Relaxed surfaces of V2ZnC (P63/mmc)

Miller indices refer to the conventional cell with roughly a = 2.9 Å, c = 12.9 Å. A slab's termination, or an adsorbate's site, needn't be the most stable one. Unless it was free, the lattice is the bulk crystal's, which may come from another functional.

A (0001) slab (2 C, 4 V and 2 Zn atoms), relaxed in r2SCAN with the first 3 atoms held:
8
Lattice="2.892 0 0 -1.446 2.5045 0 0 0 25.4259" pbc="T T F"
C 0 0 10.536
V 1.446 0.835 11.634
Zn 0 1.67 13.792
Zn 1.446 0.835 7.342
V 0 1.67 9.433
V 1.446 0.835 15.945
C 0 0 17.06
V 0 1.67 18.125
